Relaxed structures from a DFT study of an O vacancy holding one H in amorphous In-Ga oxide (In:Ga = 2:1)

They can include metastable forms and reference structures, such as a clean host or a free molecule. Learned potentials proposed many of the starting structures, and made any amorphous part.

A periodic cell (Ga24HIn48O107, charge +1), relaxed in r2SCAN:
180
Lattice="13.1928 0 0 0 13.1928 0 0 0 13.1928" pbc="T T T"
O 9.293 3.278 0.113
O 4.569 10.455 0.079
O 3.973 2.779 0.212
In 1.106 6.879 0.24
O 12.236 8.174 0.273
In 8.228 9.26 0.277
In 11.343 12.212 0.275
Ga 0.314 1.711 0.447
In 4.679 7.146 0.378
O 6.629 2.612 0.611
In 3.226 11.96 0.645
O 9.622 0.554 0.829
In 0.523 9.724 0.828
In 8.087 12.337 0.762
O 6.62 8.027 0.885
O 1.732 0.329 1.058
Ga 10.751 4.332 1.126
Ga 10.632 7.557 1.157
Ga 5.237 3.661 1.302
O 5.51 5.411 1.26
In 7.501 6.099 1.279
O 4.611 0.278 1.415
O 12.326 0.687 1.538
O 1.421 2.949 1.46
O 7.23 10.641 1.646
O 9.683 5.939 1.654
In 8.407 2.169 1.799
O 3.837 8.223 1.884
In 5.324 9.662 1.881
O 1.908 10.889 1.891
O 12.192 11.005 1.87
O 9.4 8.926 1.963
O 12.271 5.163 2.082
In 3.059 1.643 2.183
O 1.034 7.798 2.155
O 10.36 2.908 2.336
O 7.367 0.28 2.459
Ga 0.437 4.034 2.563
In 0.542 12.601 2.648
O 4.343 11.325 2.829
O 4.352 3.192 2.881
O 11.344 7.765 2.914
Ga 5.616 12.751 2.981
In 10.968 9.889 3.119
Ga 11.433 1.617 3.151
O 7.347 3.144 3.328
O 7.458 6.394 3.303
O 1.568 5.218 3.425
In 12.972 6.675 3.618
In 2.683 7.709 3.588
O 9.442 11.281 3.635
O 12.79 2.84 3.675
In 7.993 9.797 3.667
In 9.587 6.421 3.752
O 6.071 8.914 3.839
Ga 2.767 10.868 3.795
O 2.124 0.809 3.91
O 4.229 6.372 4.045
O 4.824 0.855 4.05
Ga 5.946 7.007 4.116
O 12.411 0.257 4.192
Ga 5.791 2.475 4.223
O 9.811 1.365 4.337
O 1.061 11.37 4.288
O 6.614 11.69 4.282
In 3.338 4.512 4.431
In 8.364 12.932 4.42
O 9.528 4.525 4.512
Ga 8.594 2.923 4.741
O 3.272 9.363 4.727
O 9.088 8.175 4.812
O 11.723 9.835 5.032
O 1.063 7.49 5.078
In 0.614 1.874 5.211
O 5.218 3.886 5.237
O 11.439 6.374 5.194
Ga 3.386 0.378 5.289
O 7.154 1.551 5.285
In 5.453 10.373 5.449
O 3.586 11.741 5.463
In 12.57 11.661 5.465
O 2.311 3.157 5.634
O 6.409 6.877 5.915
In 10.963 4.445 5.972
In 10.862 8.27 6.139
O 7.475 9.729 6.146
Ga 7.846 7.926 6.318
O 12.119 2.655 6.354
In 10.41 1.115 6.537
O 9.267 2.95 6.49
O 8.834 12.82 6.51
O 1.695 0.765 6.72
O 4.316 1.172 6.697
In 5.498 5.092 6.848
Ga 0.896 7.502 6.89
In 2.57 10.506 6.936
In 6.357 0.717 7.016
O 3.629 6.057 7.003
O 11.85 12.904 6.951
O 4.629 9.7 7.249
O 0.552 11.051 7.227
Ga 2.919 2.335 7.256
O 6.346 11.841 7.348
O 9.216 7.435 7.432
O 12.405 8.105 7.644
O 10.317 9.877 7.65
In 8.418 11.063 7.564
O 0.726 5.923 7.837
O 2.11 8.603 7.796
O 7.169 4.67 7.942
O 4.145 3.66 7.976
O 11.037 4.756 8.007
In 4.121 7.804 7.992
In 0.425 13.001 8.153
O 1.458 3.098 8.355
In 12.277 3.091 8.449
In 8.657 3.217 8.475
In 2.451 5.002 8.523
In 12.249 10.105 8.52
O 3.38 11.732 8.54
O 7.11 1.721 8.648
O 10.307 1.844 8.612
Ga 5.137 11.11 8.569
O 5.994 7.158 8.717
Ga 9.611 8.518 8.923
In 12.194 6.165 9.067
O 8.1 9.586 9.223
O 12.801 1.335 9.38
Ga 6.997 5.657 9.488
O 3.422 1.458 9.588
O 12.151 11.951 9.59
O 3.049 6.873 9.732
In 4.812 3.033 9.822
O 8.933 12.232 9.796
In 10.765 0.339 9.949
O 5.573 12.527 9.895
O 10.421 7.103 9.961
O 0.539 9.933 10.042
O 5.035 9.901 9.994
Ga 3.481 12.861 10.03
In 1.456 1.956 10.157
O 12.637 4.282 10.18
O 8.476 4.467 10.198
O 1.526 12.822 10.177
H 7.82 6.95 10.338
In 6.478 8.46 10.331
O 10.548 9.708 10.346
In 7.377 0.486 10.363
In 1.672 8.284 10.444
O 5.616 4.888 10.473
O 3.065 4.224 10.596
O 13.101 7.194 10.678
Ga 9.012 10.687 10.861
Ga 0.31 11.587 10.863
Ga 4.109 5.932 11.004
O 8.971 1.678 11.204
O 6.1 2.122 11.162
In 9.377 5.99 11.496
In 11.532 8.301 11.504
O 5.134 7.402 11.579
In 5.532 11.206 11.64
O 7.4 9.96 11.666
O 11.396 0.439 11.92
In 7.645 3.414 11.944
O 3.857 12.783 11.911
Ga 12.421 4.301 11.968
O 1.192 2.275 12.103
O 6.806 12.833 12.381
O 1.698 8.646 12.533
Ga 10.266 1.772 12.643
O 7.696 5.437 12.559
O 11.033 5.351 12.592
O 13.088 11.275 12.591
In 2.403 3.919 12.662
O 3.144 5.948 12.731
O 9.673 7.848 12.657
In 5.246 1.116 12.795
O 9.529 11.123 12.762
O 0.649 5.008 12.877
O 11.917 2.865 13.104

A periodic cell (Ga24HIn48O107, charge +1), relaxed in HSE06:
180
Lattice="13.1928 0 0 0 13.1928 0 0 0 13.1928" pbc="T T T"
O 9.285 3.276 0.144
O 4.583 10.475 0.087
O 3.97 2.797 0.195
In 11.329 12.211 0.248
In 1.179 6.877 0.273
O 12.218 8.191 0.273
In 8.233 9.252 0.279
Ga 0.305 1.726 0.442
In 4.735 7.107 0.384
O 6.627 2.594 0.624
In 3.237 11.964 0.662
O 9.595 0.549 0.825
In 0.493 9.736 0.788
In 8.075 12.325 0.772
O 6.65 8.004 0.888
O 1.729 0.332 1.068
Ga 10.748 4.317 1.134
Ga 10.634 7.56 1.17
Ga 5.235 3.643 1.302
O 5.547 5.386 1.269
In 7.531 6.088 1.278
O 4.599 0.298 1.427
O 12.319 0.679 1.506
O 1.413 2.953 1.451
O 7.222 10.621 1.637
O 9.697 5.939 1.673
In 8.402 2.148 1.808
O 1.889 10.881 1.845
O 12.171 11.004 1.841
O 3.867 8.185 1.861
In 5.314 9.653 1.872
O 9.405 8.926 1.959
O 12.27 5.146 2.093
In 3.038 1.64 2.182
O 1.058 7.77 2.159
O 10.357 2.881 2.342
O 7.364 0.251 2.478
Ga 0.433 4.021 2.572
In 0.522 12.584 2.609
O 4.326 11.328 2.81
O 4.349 3.166 2.876
O 11.357 7.78 2.917
Ga 5.609 12.742 2.992
In 10.961 9.899 3.108
Ga 11.434 1.599 3.151
O 7.472 6.359 3.298
O 7.36 3.096 3.356
O 1.573 5.193 3.422
In 12.977 6.679 3.607
In 2.709 7.691 3.571
O 9.413 11.261 3.627
O 12.798 2.813 3.67
In 7.986 9.779 3.651
In 9.592 6.405 3.764
O 6.088 8.879 3.811
Ga 2.755 10.864 3.788
O 2.135 0.825 3.925
O 4.235 6.346 4.048
O 4.839 0.838 4.078
Ga 5.96 6.973 4.106
O 12.419 0.237 4.154
Ga 5.806 2.448 4.248
O 1.045 11.358 4.237
O 6.585 11.658 4.293
O 9.808 1.343 4.355
In 3.341 4.48 4.397
In 8.35 12.905 4.439
O 9.541 4.511 4.525
O 3.344 9.354 4.645
Ga 8.618 2.899 4.752
O 9.086 8.164 4.805
O 11.695 9.863 5.024
O 1.084 7.474 5.053
In 0.613 1.875 5.212
O 5.202 3.864 5.239
O 11.438 6.376 5.18
Ga 3.384 0.372 5.29
O 7.155 1.522 5.326
In 5.409 10.304 5.401
In 12.584 11.665 5.445
O 3.543 11.728 5.468
O 2.3 3.172 5.633
O 6.421 6.85 5.904
In 10.975 4.446 5.968
In 10.863 8.28 6.126
O 7.443 9.709 6.14
Ga 7.845 7.916 6.307
O 12.121 2.665 6.359
In 10.4 1.111 6.549
O 9.27 2.946 6.507
O 8.897 12.762 6.487
O 1.677 0.788 6.73
O 4.288 1.164 6.712
In 5.486 5.075 6.841
Ga 0.916 7.516 6.867
O 11.876 12.935 6.903
In 6.317 0.725 7.042
In 2.585 10.562 7.013
O 3.66 6.067 7.06
Ga 2.901 2.358 7.246
O 0.558 11.08 7.214
O 4.637 9.727 7.251
O 9.223 7.464 7.42
O 6.393 11.872 7.402
In 8.414 11.033 7.529
O 12.422 8.125 7.602
O 2.141 8.627 7.726
O 10.338 9.877 7.66
O 7.142 4.664 7.945
O 0.754 5.966 7.86
O 4.135 3.65 7.993
O 11.081 4.777 7.982
In 4.13 7.829 8.005
In 0.4 13.023 8.137
O 1.461 3.11 8.378
In 12.265 3.099 8.456
In 8.626 3.202 8.478
In 2.453 5.015 8.533
In 12.275 10.101 8.5
O 10.299 1.842 8.623
Ga 5.172 11.129 8.586
O 3.418 11.754 8.571
O 7.131 1.693 8.652
O 6.002 7.19 8.729
Ga 9.617 8.53 8.924
In 12.198 6.179 9.056
O 8.119 9.613 9.22
O 12.791 1.344 9.372
Ga 6.977 5.661 9.483
O 12.152 11.952 9.563
O 3.42 1.479 9.664
O 3.039 6.935 9.747
In 10.762 0.33 9.944
In 4.771 3.068 9.863
O 8.945 12.264 9.862
O 5.574 12.544 9.932
O 10.404 7.097 9.956
O 5.076 9.923 10.002
O 0.612 9.973 9.974
Ga 3.493 12.88 10.061
In 1.44 1.936 10.156
O 12.6 4.302 10.181
O 8.452 4.466 10.188
O 1.525 12.836 10.161
H 7.821 6.962 10.342
In 6.491 8.469 10.34
In 7.372 0.497 10.385
O 10.548 9.701 10.366
O 5.584 4.92 10.46
In 1.643 8.296 10.467
O 3.05 4.283 10.596
O 13.061 7.253 10.634
Ga 0.315 11.591 10.832
Ga 9.02 10.693 10.868
Ga 4.097 5.977 11.002
O 8.934 1.711 11.231
O 6.082 2.144 11.17
In 9.368 5.975 11.484
In 11.488 8.275 11.521
O 5.143 7.419 11.591
O 7.414 9.956 11.671
In 5.544 11.211 11.654
O 11.359 0.449 11.91
O 3.856 12.781 11.935
In 7.65 3.403 11.956
Ga 12.417 4.321 11.973
O 1.18 2.294 12.094
O 6.796 12.839 12.402
O 1.666 8.644 12.533
O 13.06 11.273 12.549
In 2.396 3.927 12.648
O 11.013 5.344 12.59
O 7.709 5.416 12.564
Ga 10.246 1.776 12.652
O 9.658 7.824 12.67
In 5.238 1.12 12.799
O 0.661 5.045 12.844
O 3.162 5.951 12.753
O 9.523 11.123 12.781
O 11.912 2.877 13.1

A periodic cell (Ga24In48O108), relaxed in r2SCAN:
180
Lattice="13.1928 0 0 0 13.1928 0 0 0 13.1928" pbc="T T T"
O 9.313 3.242 0.134
In 1.065 6.9 0.059
O 4.558 10.495 0.07
O 12.272 8.173 0.206
In 8.253 9.264 0.225
O 4.006 2.786 0.252
In 4.669 7.137 0.348
In 11.326 12.18 0.307
Ga 0.346 1.678 0.474
O 6.645 2.602 0.622
In 3.207 11.973 0.653
In 8.086 12.33 0.733
O 6.624 8.035 0.833
In 0.549 9.693 0.844
O 9.639 0.523 0.861
O 1.74 0.313 1.119
Ga 10.651 7.565 1.108
Ga 10.753 4.331 1.158
Ga 5.271 3.665 1.332
O 5.506 5.423 1.26
In 7.502 6.12 1.276
O 4.61 0.28 1.42
O 1.449 2.935 1.508
O 12.336 0.669 1.567
O 9.688 5.945 1.644
O 7.241 10.638 1.625
In 8.418 2.155 1.819
O 3.839 8.24 1.835
In 5.33 9.672 1.847
O 1.905 10.876 1.921
O 12.197 10.99 1.893
O 9.394 8.933 1.951
O 12.253 5.136 2.145
O 1.048 7.769 2.079
In 3.079 1.636 2.244
O 10.373 2.897 2.357
O 7.374 0.275 2.451
Ga 0.449 4.032 2.593
In 0.526 12.572 2.695
O 4.343 11.327 2.83
O 4.371 3.211 2.908
O 11.358 7.754 2.861
Ga 5.615 12.756 2.979
In 10.962 9.872 3.118
Ga 11.452 1.602 3.166
O 7.358 3.164 3.326
O 7.476 6.411 3.297
O 1.557 5.229 3.476
In 2.684 7.718 3.532
In 12.985 6.699 3.616
In 7.985 9.795 3.649
O 12.825 2.801 3.684
In 9.621 6.433 3.74
O 9.45 11.264 3.687
O 6.065 8.913 3.795
Ga 2.764 10.869 3.807
O 2.13 0.78 3.943
O 4.824 0.872 4.043
O 4.236 6.384 3.989
Ga 5.95 7.013 4.094
O 12.394 0.227 4.224
Ga 5.792 2.505 4.237
O 9.808 1.367 4.343
O 6.606 11.701 4.275
O 1.073 11.372 4.356
In 8.361 12.937 4.407
In 3.347 4.548 4.483
O 9.532 4.545 4.538
O 3.301 9.35 4.696
Ga 8.602 2.938 4.754
O 9.106 8.176 4.809
O 11.858 9.762 4.953
O 1.075 7.542 5.076
In 0.623 1.839 5.242
O 11.442 6.409 5.203
Ga 3.41 0.382 5.31
O 7.155 1.587 5.277
O 5.25 3.932 5.251
In 5.424 10.366 5.424
In 12.544 11.617 5.531
O 3.589 11.739 5.469
O 2.36 3.11 5.616
O 6.418 6.894 5.896
In 10.978 4.48 5.992
O 7.44 9.727 6.07
In 10.842 8.353 6.167
O 12.109 2.662 6.332
Ga 7.853 7.945 6.295
In 10.407 1.103 6.531
O 9.284 2.956 6.509
O 8.764 12.887 6.517
O 4.362 1.176 6.702
O 1.717 0.755 6.759
In 5.538 5.127 6.874
O 3.63 6.067 6.891
Ga 0.829 7.602 6.883
In 6.419 0.697 7.007
In 2.544 10.568 6.975
O 11.909 12.968 6.971
O 4.582 9.718 7.238
Ga 2.936 2.305 7.273
O 10.349 10.157 7.312
O 0.518 11.03 7.319
O 6.335 11.826 7.314
O 9.221 7.517 7.449
In 8.427 11.036 7.492
O 12.37 8.153 7.662
O 0.734 5.995 7.798
O 7.225 4.716 7.939
In 4.088 7.811 7.932
O 2.067 8.645 7.9
O 4.155 3.676 7.983
O 11.092 4.731 8.045
O 1.439 3.188 8.234
In 0.46 12.991 8.239
In 12.244 3.013 8.43
In 2.469 5.039 8.401
In 8.658 3.217 8.489
In 12.009 10.136 8.53
O 3.394 11.81 8.505
O 7.12 1.728 8.649
O 10.332 1.833 8.628
Ga 5.134 11.157 8.565
O 5.892 7.113 8.692
In 12.302 6.086 9.122
O 8.036 9.659 9.129
Ga 9.289 8.163 9.188
O 12.906 1.348 9.441
O 3.286 1.468 9.545
Ga 7.004 5.665 9.509
O 12.054 11.944 9.641
O 3.03 6.807 9.67
In 4.768 3.002 9.835
O 8.925 12.259 9.799
O 5.59 12.543 9.887
In 10.721 0.349 10.01
O 10.62 6.98 10.017
O 4.947 9.937 9.982
Ga 3.346 12.879 10.051
In 1.432 2.352 10.167
O 12.797 4.137 10.225
O 8.465 4.41 10.23
O 8.02 7.124 10.222
O 10.377 9.552 10.224
O 0.098 9.697 10.223
O 1.478 12.547 10.168
In 1.649 8.281 10.337
In 6.382 8.484 10.295
In 7.37 0.485 10.364
O 5.572 4.88 10.446
O 2.985 4.125 10.606
Ga 8.926 10.655 10.749
O 0.059 7.002 10.814
Ga 0.191 11.479 10.894
Ga 4.08 5.92 10.971
O 9.002 1.631 11.229
O 6.088 2.125 11.161
In 11.665 8.345 11.396
In 9.38 6.002 11.523
O 5.074 7.405 11.547
O 7.352 9.979 11.634
In 5.503 11.238 11.619
O 3.835 12.818 11.899
O 11.417 0.413 11.958
In 7.67 3.386 11.961
Ga 12.438 4.275 12.006
O 1.3 2.183 12.159
O 1.74 8.69 12.443
O 6.788 12.851 12.385
O 11.039 5.297 12.615
O 7.705 5.395 12.589
O 9.728 7.87 12.645
O 13.07 11.245 12.646
Ga 10.301 1.748 12.686
O 3.134 5.926 12.684
O 9.514 11.107 12.72
In 5.237 1.126 12.804
In 2.414 3.898 12.752
O 0.641 4.953 12.982
O 11.957 2.82 13.118

A periodic cell (Ga24HIn48O107, net moment 1 μB), relaxed in r2SCAN:
180
Lattice="13.1928 0 0 0 13.1928 0 0 0 13.1928" pbc="T T T"
O 9.286 3.32 0.075
O 4.556 10.446 0.067
O 3.963 2.743 0.22
O 12.211 8.151 0.288
In 8.193 9.25 0.279
In 11.366 12.196 0.252
Ga 0.317 1.756 0.427
O 2.871 5.758 0.54
In 0.941 6.68 0.545
In 4.494 7.036 0.457
O 6.625 2.62 0.592
In 3.224 11.959 0.628
O 9.615 0.595 0.808
O 6.547 8.029 0.845
In 8.119 12.327 0.783
In 0.535 9.659 0.872
O 1.728 0.354 1.05
Ga 10.765 4.37 1.068
O 5.582 5.384 1.213
Ga 10.613 7.567 1.16
Ga 5.214 3.66 1.297
In 7.5 6.156 1.271
O 4.594 0.27 1.428
O 1.393 2.992 1.448
O 12.326 0.718 1.518
O 9.693 5.936 1.665
O 7.238 10.638 1.666
In 8.421 2.212 1.763
O 12.469 5.257 1.873
O 3.816 8.282 1.933
O 9.432 8.939 1.886
In 5.344 9.641 1.864
O 1.906 10.908 1.887
O 12.187 11.003 1.875
In 3.053 1.685 2.152
O 10.405 2.97 2.292
O 0.98 7.892 2.287
O 7.362 0.307 2.434
Ga 0.476 4.064 2.609
In 0.522 12.6 2.61
O 4.367 11.32 2.829
O 4.353 3.216 2.899
O 11.356 7.741 2.893
Ga 5.622 12.76 2.974
Ga 11.45 1.654 3.118
In 10.929 9.858 3.133
O 7.35 3.166 3.301
O 7.452 6.467 3.309
O 1.53 5.23 3.559
In 2.687 7.739 3.627
O 9.44 11.327 3.581
O 12.762 2.914 3.7
In 12.961 6.718 3.694
In 9.556 6.492 3.782
In 7.99 9.822 3.758
Ga 2.786 10.897 3.77
O 2.158 0.898 3.926
O 6.046 8.949 3.877
O 4.245 6.4 4.045
O 4.854 0.87 4.052
O 12.437 0.308 4.178
Ga 5.789 2.509 4.211
Ga 5.96 7.053 4.181
O 9.826 1.398 4.276
O 1.115 11.473 4.292
O 6.628 11.736 4.289
In 8.377 12.973 4.37
In 3.337 4.566 4.515
O 9.521 4.558 4.481
O 9.271 8.36 4.637
Ga 8.593 2.951 4.713
O 3.226 9.416 4.769
O 11.8 9.86 4.999
O 1.071 7.516 5.101
In 0.644 1.901 5.204
O 11.436 6.391 5.213
Ga 3.426 0.419 5.283
O 7.166 1.582 5.266
O 5.225 3.898 5.267
In 12.596 11.682 5.447
In 5.466 10.433 5.458
O 3.63 11.782 5.466
O 2.313 3.193 5.718
In 10.977 4.446 5.918
O 6.352 6.867 5.987
In 10.789 8.364 6.107
O 7.536 9.767 6.083
O 12.15 2.668 6.345
O 9.298 2.928 6.442
In 10.439 1.118 6.486
O 8.829 12.862 6.477
O 4.346 1.198 6.71
O 1.71 0.79 6.752
Ga 7.523 8.039 6.811
In 5.462 5.079 6.914
O 3.529 6.012 6.924
Ga 0.836 7.476 6.89
In 2.582 10.489 6.872
O 11.871 12.92 6.933
In 6.398 0.714 6.999
O 4.648 9.638 7.233
O 0.574 11.051 7.207
Ga 2.931 2.326 7.312
O 6.352 11.822 7.34
O 9.219 7.552 7.389
In 8.471 11.104 7.538
O 12.346 8.092 7.609
O 10.389 9.964 7.65
O 2.068 8.607 7.687
O 0.631 5.873 7.795
O 7.232 4.647 7.895
In 3.996 7.774 7.938
O 4.148 3.68 8.048
O 10.925 4.71 7.954
In 0.445 12.974 8.141
H 6.73 8.23 8.18
In 12.273 3.076 8.427
In 8.743 3.209 8.442
O 1.478 3.098 8.459
In 2.383 5.019 8.518
O 3.422 11.66 8.545
O 7.14 1.722 8.644
O 10.34 1.805 8.579
In 12.355 10.039 8.551
Ga 5.175 11.023 8.574
Ga 9.66 8.601 8.905
In 12.053 6.167 8.982
O 5.438 6.517 9.025
O 8.205 9.727 9.262
O 12.81 1.312 9.368
Ga 7.068 5.481 9.509
O 3.436 1.425 9.565
O 12.232 11.912 9.586
O 2.928 6.872 9.697
In 4.851 2.953 9.846
O 8.993 12.275 9.815
In 10.827 0.301 9.919
O 10.3 7.122 9.937
O 5.606 12.44 9.898
O 5.123 9.772 9.979
O 0.713 9.92 10.038
Ga 3.536 12.816 10.013
O 12.433 4.296 10.097
In 1.459 1.846 10.194
O 8.598 4.497 10.171
O 1.571 12.804 10.182
In 6.538 8.311 10.331
In 7.41 0.464 10.371
O 10.624 9.736 10.351
O 12.949 7.287 10.5
Ga 4.412 5.921 10.604
In 1.614 8.164 10.646
O 3.277 4.37 10.667
O 5.911 4.603 10.681
Ga 9.041 10.692 10.848
Ga 0.383 11.535 10.869
O 8.95 1.739 11.181
O 6.101 1.988 11.167
In 9.411 5.992 11.507
In 11.488 8.289 11.533
In 5.569 11.136 11.637
O 5.005 7.284 11.654
O 7.416 9.909 11.654
O 11.389 0.441 11.907
In 7.573 3.458 11.922
Ga 12.418 4.305 11.89
O 3.874 12.761 11.899
O 1.244 2.332 12.104
O 0.722 5.166 12.377
O 6.828 12.774 12.394
O 7.725 5.505 12.535
Ga 10.244 1.793 12.598
O 11.068 5.376 12.586
O 9.649 7.843 12.639
O 13.131 11.242 12.597
In 2.443 4.018 12.676
O 1.656 8.429 12.69
O 9.544 11.135 12.744
In 5.269 1.072 12.823
O 11.932 2.881 13.042

A periodic cell (Ga24HIn48O107, net moment 1 μB), relaxed in HSE06:
180
Lattice="13.1928 0 0 0 13.1928 0 0 0 13.1928" pbc="T T T"
O 9.267 3.313 0.116
O 4.584 10.457 0.083
O 3.956 2.753 0.198
In 11.343 12.198 0.225
O 12.209 8.167 0.271
In 8.208 9.246 0.281
Ga 0.297 1.758 0.409
O 2.936 5.79 0.39
In 1.051 6.74 0.494
In 4.579 7.019 0.477
O 6.614 2.599 0.596
In 3.238 11.949 0.645
O 9.585 0.583 0.8
In 0.499 9.679 0.84
In 8.102 12.315 0.786
O 6.587 8.016 0.866
O 1.727 0.339 1.059
Ga 10.738 4.359 1.101
Ga 10.626 7.57 1.164
Ga 5.21 3.642 1.286
O 5.612 5.36 1.254
In 7.526 6.143 1.278
O 4.584 0.282 1.433
O 1.378 2.976 1.433
O 12.315 0.699 1.478
O 9.689 5.948 1.685
O 7.241 10.621 1.664
In 8.405 2.184 1.77
O 12.169 11.001 1.85
O 12.375 5.204 1.946
O 3.859 8.245 1.939
O 9.449 8.942 1.878
In 5.352 9.638 1.869
O 1.893 10.891 1.851
In 3.028 1.673 2.141
O 10.384 2.925 2.306
O 1.01 7.858 2.258
O 7.363 0.281 2.448
Ga 0.441 4.04 2.586
In 0.496 12.579 2.565
O 4.356 11.323 2.815
O 4.342 3.186 2.878
O 11.384 7.765 2.883
Ga 5.62 12.756 2.98
Ga 11.445 1.629 3.122
In 10.924 9.863 3.129
O 7.364 3.119 3.329
O 7.458 6.455 3.312
O 1.54 5.198 3.486
In 2.701 7.735 3.623
O 9.419 11.305 3.59
O 12.772 2.869 3.687
In 12.964 6.7 3.655
In 9.56 6.478 3.791
In 7.993 9.799 3.763
Ga 2.778 10.898 3.762
O 2.177 0.932 3.944
O 6.053 8.935 3.877
O 12.435 0.28 4.132
O 4.873 0.858 4.073
O 4.239 6.385 4.073
Ga 5.808 2.483 4.232
Ga 5.965 7.034 4.181
O 1.113 11.49 4.247
O 9.823 1.376 4.311
O 6.613 11.721 4.294
In 3.336 4.52 4.421
In 8.372 12.948 4.391
O 9.524 4.549 4.504
O 9.289 8.348 4.626
Ga 8.618 2.929 4.729
O 3.233 9.417 4.737
O 11.784 9.886 4.996
O 1.084 7.46 5.075
In 0.645 1.913 5.202
O 5.196 3.878 5.247
O 11.437 6.387 5.185
Ga 3.426 0.42 5.28
O 7.168 1.561 5.31
In 5.457 10.413 5.446
In 12.61 11.692 5.419
O 3.616 11.779 5.468
O 2.297 3.233 5.702
In 10.981 4.457 5.928
O 6.377 6.838 5.978
In 10.801 8.36 6.096
O 7.529 9.754 6.066
O 12.151 2.684 6.35
In 10.436 1.121 6.504
O 9.303 2.934 6.47
O 8.886 12.815 6.466
O 4.318 1.205 6.717
O 1.695 0.825 6.751
Ga 7.524 8.029 6.811
In 5.444 5.063 6.879
Ga 0.868 7.486 6.869
In 2.602 10.52 6.904
O 11.9 12.949 6.885
In 6.351 0.713 7.018
O 3.582 6.046 7.019
O 4.657 9.659 7.235
O 0.592 11.08 7.185
Ga 2.913 2.372 7.281
O 9.227 7.573 7.383
O 6.367 11.835 7.353
In 8.468 11.078 7.502
O 12.376 8.107 7.577
O 2.098 8.627 7.649
O 10.407 9.954 7.648
O 0.686 5.924 7.842
O 7.166 4.598 7.904
O 11.005 4.75 7.943
In 4.024 7.811 7.984
O 4.147 3.67 8.06
In 0.433 12.998 8.116
H 6.725 8.258 8.165
In 12.269 3.096 8.436
O 1.495 3.118 8.47
In 8.69 3.165 8.452
In 2.41 5.039 8.55
In 12.368 10.055 8.498
O 7.163 1.666 8.643
O 10.335 1.815 8.597
Ga 5.197 11.036 8.588
O 3.442 11.666 8.567
Ga 9.664 8.613 8.907
In 12.096 6.185 8.998
O 5.486 6.584 9.099
O 8.22 9.764 9.241
O 12.808 1.324 9.347
Ga 7.027 5.446 9.506
O 12.222 11.92 9.545
O 3.43 1.431 9.644
O 2.955 6.943 9.729
In 10.827 0.296 9.907
In 4.794 2.984 9.892
O 10.315 7.127 9.935
O 8.998 12.31 9.881
O 5.607 12.44 9.922
O 5.15 9.779 9.981
O 0.702 9.937 9.991
Ga 3.53 12.818 10.037
O 12.462 4.309 10.117
O 8.569 4.507 10.147
In 1.444 1.841 10.182
O 1.557 12.804 10.161
In 7.399 0.471 10.397
In 6.547 8.315 10.36
O 10.611 9.736 10.366
O 12.957 7.3 10.526
Ga 4.415 5.97 10.639
In 1.601 8.207 10.622
O 3.251 4.432 10.655
O 5.877 4.609 10.704
Ga 0.36 11.541 10.836
Ga 9.043 10.703 10.851
O 8.896 1.785 11.211
O 6.074 1.998 11.166
In 9.392 5.998 11.491
In 11.469 8.288 11.532
In 5.577 11.133 11.645
O 5.05 7.307 11.688
O 7.43 9.911 11.658
O 11.338 0.445 11.89
In 7.568 3.451 11.938
Ga 12.387 4.316 11.91
O 3.867 12.739 11.916
O 1.237 2.325 12.089
O 6.81 12.777 12.41
O 0.679 5.134 12.502
O 7.734 5.484 12.543
Ga 10.216 1.796 12.606
O 11.018 5.353 12.591
O 9.649 7.83 12.644
O 13.089 11.246 12.556
In 2.424 4.008 12.661
O 1.642 8.496 12.654
In 5.252 1.067 12.817
O 9.535 11.136 12.761
O 11.911 2.867 13.029
